Relaxed structures: WSi2 on CdTe(001)

The contact is strained to fit the semiconductor's face, in one or more orientations, and the learned potential PET-MAD chose the terminations. DFT then relaxed each cell, with the semiconductor's middle held.

A periodic cell with two interfaces (Cd14Si25Te15W12), relaxed in r2SCAN:
66
Lattice="4.6391 4.6391 0 -4.6391 4.6391 0 3.3936 -0.2319 35.7836" pbc="T T T"
Cd -2.32 2.32 0
Cd 2.32 2.32 0
Te -2.32 4.639 1.64
Te 2.32 4.639 1.64
Cd 0 4.639 3.28
Cd 4.639 4.639 3.28
Te 0 2.319 4.92
Te 0 6.959 4.92
Cd 2.32 2.318 6.56
Cd 2.32 6.959 6.56
Te -2.362 4.638 8.213
Te 2.279 4.638 8.211
Cd -0.048 4.639 9.848
Cd 4.588 4.639 9.851
Te 0.023 2.32 11.502
Te 0.023 6.957 11.501
Si -1.782 4.638 12.681
Si 2.853 4.639 12.678
W 2.183 2.319 13.384
W 2.183 6.958 13.385
Si 1.006 4.638 14.082
Si 5.647 4.638 14.084
Si -0.132 2.319 14.601
Si -0.133 6.958 14.6
W -1.272 4.638 15.263
W 3.367 4.639 15.263
Si 2.215 2.318 15.906
Si 2.215 6.958 15.906
Si 1.042 4.638 16.583
Si 5.682 4.638 16.59
W -0.116 2.319 17.219
W -0.115 6.957 17.215
Si -1.249 4.636 17.855
Si 3.388 4.638 17.857
Si 2.195 2.318 18.508
Si 2.196 6.957 18.51
W 1.067 4.639 19.153
W 5.706 4.636 19.154
Si -0.076 2.313 19.815
Si -0.072 6.96 19.801
Si -1.266 4.63 20.454
Si 3.378 4.628 20.469
W 2.222 2.319 21.095
W 2.218 6.96 21.125
Si 5.731 4.624 21.794
Si 1.083 4.652 21.755
Si 4.517 2.341 22.36
Si -0.022 2.355 22.437
W -1.232 4.649 22.982
W 3.391 4.631 23.003
Si 2.536 6.992 23.631
Si 2.448 2.345 23.673
Si 5.636 5.229 24.274
Te 0.983 5.193 24.768
Cd 3.891 4.311 25.987
Cd -2.006 4.313 26.074
Te 3.431 2.06 27.588
Te 3.408 6.704 27.589
Cd 1.101 2.126 29.216
Cd 1.105 6.709 29.232
Te 1.074 4.407 30.863
Te 5.713 4.407 30.863
Cd -1.245 4.407 32.503
Cd 3.394 4.407 32.503
Te 3.394 2.088 34.143
Te 3.394 6.727 34.143

A periodic cell with two interfaces (Cd15Si24Te16W12), relaxed in r2SCAN:
67
Lattice="4.6391 4.6391 0 -4.6391 4.6391 0 2.1403 2.3337 37.735" pbc="T T T"
Cd -2.32 2.32 0
Cd 2.32 2.32 0
Te -2.32 4.639 1.64
Te 2.32 4.639 1.64
Cd 0 4.639 3.28
Cd 0 9.278 3.28
Te 0 2.32 4.92
Te 0 6.959 4.92
Cd -2.307 6.959 6.559
Cd 2.333 6.959 6.559
Te -2.475 4.64 8.17
Te 2.164 4.64 8.17
Cd -0.248 4.641 9.852
Cd 4.391 4.639 9.852
Te 0.552 2.321 11.247
Te 0.554 6.96 11.248
Si -0.134 2.333 13.743
Si -0.137 6.972 13.743
Si -2.514 4.655 13.818
Si 2.126 4.655 13.818
W -0.179 4.654 15.01
W 4.46 4.654 15.01
W 2.161 2.336 15.056
W 2.161 6.975 15.056
Si -0.163 2.334 16.307
Si -2.498 4.656 16.303
Si 2.141 4.655 16.303
Si -0.163 6.973 16.307
Si 2.151 2.336 17.61
Si -0.173 4.655 17.609
Si 4.467 4.655 17.609
Si 2.151 6.975 17.61
W 2.147 4.654 18.89
W -0.174 6.974 18.887
W 4.466 6.974 18.887
W 2.147 9.295 18.89
Si 2.147 2.335 20.183
Si -0.172 4.655 20.181
Si 4.467 4.655 20.181
Si 2.147 6.975 20.175
Si 2.147 4.649 21.513
Si -0.181 6.975 21.493
Si 4.469 6.974 21.493
Si 2.147 9.3 21.513
W 2.145 2.335 22.749
W -0.173 4.655 22.733
W 4.466 4.655 22.733
W 2.144 6.975 22.733
Si -0.14 6.975 24.042
Si 4.42 6.974 24.042
Si 2.151 4.701 24.067
Si 2.151 9.248 24.066
Cd 2.143 4.246 26.596
Te -0.194 6.974 26.639
Te 4.482 6.975 26.639
Cd 2.142 9.702 26.596
Cd 2.143 6.977 28.486
Te 2.144 4.426 29.535
Te 2.144 9.527 29.536
Cd -0.175 4.653 31.169
Cd 4.464 4.653 31.169
Te -0.179 6.973 32.814
Te 4.46 6.973 32.814
Cd 2.14 2.334 34.455
Cd 2.14 6.973 34.455
Te 2.14 4.653 36.095
Te 2.14 9.292 36.095
